Relaxed crystal structures

Te2S5 (P42/nmc), relaxed in r2SCAN+rVV10:
{"group": "P4_2/nmc", "origin": 2, "cell": {"a": 5.48, "c": 10.762}, "sites": [["Te", "4d", 0.25, 0.25, 0.2207], ["S", "2a", 0.75, 0.25, 0.75], ["S", "8g", 0.25, 0.5146, 0.8969]]}

Te2S5 (P3121), relaxed in r2SCAN+rVV10:
{"group": "P3_121", "cell": {"a": 4.404, "c": 33.834}, "sites": [["S", "3a", 0.2025, 0, "1/3"], ["S", "6c", 0.017, 0.1972, 0.3767], ["S", "6c", 0.8058, 0.8102, 0.4194], ["Te", "6c", 0.2718, 0.0076, 0.4712]]}

Te2S5 (C2), relaxed in r2SCAN+rVV10:
{"group": "C2", "cell": {"a": 7.687, "b": 4.436, "c": 101.764, "beta": 89.88}, "sites": [["S", "2a", 0, 0.19, 0], ["S", "4c", 0.0949, 0.9041, 0.0144], ["S", "4c", 0.9041, 0.9041, 0.0288], ["S", "4c", -0.001, 0.19, 0.0432], ["S", "4c", 0.0939, 0.9041, 0.0576], ["S", "4c", 0.903, 0.904, 0.072], ["S", "4c", -0.002, 0.1899, 0.0864], ["S", "4c", 0.0929, 0.904, 0.1008], ["S", "4c", 0.902, 0.904, 0.1152], ["S", "4c", -0.003, 0.1898, 0.1296], ["S", "4c", 0.0919, 0.9039, 0.144], ["S", "4c", 0.901, 0.9038, 0.1584], ["S", "4c", -0.0041, 0.1896, 0.1728], ["S", "4c", 0.0909, 0.9037, 0.1872], ["S", "4c", 0.9, 0.9036, 0.2016], ["S", "4c", -0.005, 0.1894, 0.216], ["S", "4c", 0.0898, 0.9034, 0.2304], ["S", "4c", 0.8989, 0.9034, 0.2448], ["S", "4c", -0.0062, 0.1893, 0.2592], ["S", "4c", 0.0887, 0.9036, 0.2736], ["S", "4c", 0.8973, 0.9033, 0.288], ["S", "4c", -0.0109, 0.1896, 0.3025], ["S", "4c", 0.0938, 0.9085, 0.3166], ["Te", "4c", 0.8644, 0.8672, 0.3338], ["Te", "4c", 0.0008, 0.2569, 0.3532], ["Te", "4c", 0.1335, 0.8574, 0.3728], ["Te", "4c", 0.8685, 0.8575, 0.3924], ["Te", "4c", 0.0018, 0.2559, 0.4119], ["Te", "4c", 0.1343, 0.8568, 0.4315], ["Te", "4c", 0.8679, 0.8568, 0.4511], ["Te", "4c", 0.0007, 0.2559, 0.4706], ["Te", "4c", 0.1333, 0.8567, 0.4902]]}

Te2S5 (P2/c), relaxed in r2SCAN+rVV10:
{"group": "P2/c", "cell": {"a": 10.478, "b": 4.668, "c": 8.266, "beta": 93.91}, "sites": [["S", "2e", 0, 0.0548, 0.25], ["Te", "4g", 0.1496, 0.7617, 0.4193], ["S", "4g", 0.2942, 0.557, 0.2347], ["S", "4g", 0.4238, 0.8612, 0.1658]]}

Te2S5 (P-1), relaxed in r2SCAN+rVV10:
{"group": "P-1", "cell": {"a": 4.24, "b": 6.79, "c": 14.443, "alpha": 77.58, "beta": 85.11, "gamma": 81.37}, "sites": [["Te", "2i", 0.8385, 0.2344, 0.1465], ["Te", "2i", 1.0066, 0.8422, 0.1021], ["S", "2i", 0.5043, 0.1443, 0.2864], ["S", "2i", 0.6903, 0.6452, 0.2268], ["S", "2i", 0.7999, 0.019, 0.3993], ["S", "2i", 0.9499, 0.5577, 0.3484], ["S", "2i", 0.6908, 0.7275, 0.4385]]}

Te2S6 (Fddd), no spin, relaxed in r2SCAN+rVV10:
{"group": "Fddd", "origin": 2, "cell": {"a": 10.54, "b": 13.719, "c": 25.853}, "sites": [["S", "32h", 0.8471, 0.9465, 0.9459], ["S", "32h", 0.6988, 0.9646, -0.0027], ["Te", "32h", 0.7812, 0.0356, 0.0756], ["S", "32h", 0.7851, 0.9049, 0.137]]}

TeS2 (P-3m1), no spin, relaxed in r2SCAN+rVV10:
{"group": "P-3m1", "cell": {"a": 3.795, "c": 5.901}, "sites": [["Te", "1a", 0, 0, 0], ["S", "2d", "1/3", "2/3", 0.2624]]}

S (P2/c), no spin, relaxed in r2SCAN+rVV10:
{"group": "P2/c", "cell": {"a": 5.251, "b": 8.343, "c": 10.731, "beta": 104.74}, "sites": [["S", "4g", 0.0489, 0.0009, 0.3488], ["S", "4g", 0.1882, 0.4701, 0.8077], ["S", "4g", 0.2008, 0.3721, 0.4569], ["S", "4g", 0.3546, 0.1588, 0.4155]]}

Te2S5 (C2), relaxed in r2SCAN+rVV10:
{"group": "C2", "cell": {"a": 8.782, "b": 4.607, "c": 10.219, "beta": 96.41}, "sites": [["S", "2a", 0, 0.217, 0], ["S", "4c", 0.1238, 0.9593, 0.1383], ["S", "4c", 0.9797, 0.7267, 0.242], ["Te", "4c", 0.8769, 0.0399, 0.4045]]}

S (P2/c), no spin, relaxed in r2SCAN+rVV10:
{"group": "P2/c", "cell": {"a": 4.389, "b": 4.386, "c": 7.728, "beta": 79.82}, "sites": [["S", "2e", 0, -0.0967, 0.25], ["S", "4g", 0.3041, 0.6177, 0.3469]]}

Te2S5 (P2/c), relaxed in r2SCAN+rVV10:
{"group": "P2/c", "cell": {"a": 33.562, "b": 4.295, "c": 8.422, "beta": 78.65}, "sites": [["S", "2e", 0, 0.8966, 0.25], ["S", "4g", 0.0389, 0.6081, 0.3436], ["S", "4g", 0.0913, 0.6105, 0.1662], ["S", "4g", 0.1299, 0.9021, 0.2596], ["S", "4g", 0.1689, 0.6177, 0.3542], ["S", "4g", 0.2209, 0.6087, 0.1735], ["S", "4g", 0.2609, 0.9009, 0.2575], ["S", "4g", 0.2977, 0.6279, 0.3688], ["Te", "4g", 0.3568, 0.5292, 0.153], ["Te", "4g", 0.4117, 0.9378, 0.2575], ["Te", "4g", 0.4662, 0.5364, 0.3746]]}

Te2S5 (P2/c), relaxed in r2SCAN+rVV10:
{"group": "P2/c", "cell": {"a": 33.625, "b": 4.148, "c": 8.487, "beta": 76.66}, "sites": [["S", "2e", 0, 0.8877, 0.25], ["S", "4g", 0.0381, 0.5982, 0.347], ["S", "4g", 0.0906, 0.5635, 0.1621], ["Te", "4g", 0.1379, 0.9385, 0.2501], ["S", "4g", 0.1842, 0.5645, 0.3422], ["S", "4g", 0.2364, 0.5623, 0.1545], ["Te", "4g", 0.2828, 0.9351, 0.248], ["S", "4g", 0.329, 0.5621, 0.3421], ["S", "4g", 0.3814, 0.5621, 0.1551], ["Te", "4g", 0.4276, 0.9352, 0.2493], ["S", "4g", 0.4738, 0.5621, 0.3434]]}

Te2S5 (P2/c), relaxed in r2SCAN+rVV10:
{"group": "P2/c", "cell": {"a": 33.463, "b": 4.307, "c": 8.224, "beta": 80.36}, "sites": [["S", "2e", 0, 0.9079, 0.25], ["S", "4g", 0.0393, 0.6205, 0.3476], ["S", "4g", 0.0909, 0.6193, 0.168], ["S", "4g", 0.1303, 0.9166, 0.2551], ["Te", "4g", 0.1775, 0.5848, 0.3799], ["Te", "4g", 0.2428, 0.5885, 0.1314], ["S", "4g", 0.2897, 0.9216, 0.2566], ["S", "4g", 0.3293, 0.6264, 0.3439], ["S", "4g", 0.3807, 0.6262, 0.1622], ["S", "4g", 0.4203, 0.9214, 0.2495], ["Te", "4g", 0.4674, 0.5884, 0.3743]]}

Te2S5 (P212121), relaxed in r2SCAN+rVV10:
{"group": "P2_12_12_1", "cell": {"a": 7.212, "b": 7.459, "c": 13.143}, "sites": [["Te", "4a", 0.1436, 0.1146, 0.0792], ["Te", "4a", 0.2027, 0.6187, 0.9202], ["S", "4a", 0.0062, 0.8625, 0.1735], ["S", "4a", 0.1165, 0.329, 0.832], ["S", "4a", 0.1262, 0.9065, 0.7305], ["S", "4a", 0.1418, 0.0155, 0.4677], ["S", "4a", 0.1466, 0.5133, 0.5592]]}

Te2S5 (P212121), relaxed in r2SCAN:
{"group": "P2_12_12_1", "cell": {"a": 7.29, "b": 7.686, "c": 13.556}, "sites": [["Te", "4a", 0.1461, 0.1071, 0.0782], ["Te", "4a", 0.2028, 0.6089, 0.92], ["S", "4a", 0.0031, 0.8704, 0.1712], ["S", "4a", 0.1104, 0.3313, 0.8336], ["S", "4a", 0.1292, 0.906, 0.727], ["S", "4a", 0.1437, 0.0211, 0.4714], ["S", "4a", 0.1504, 0.5164, 0.5549]]}
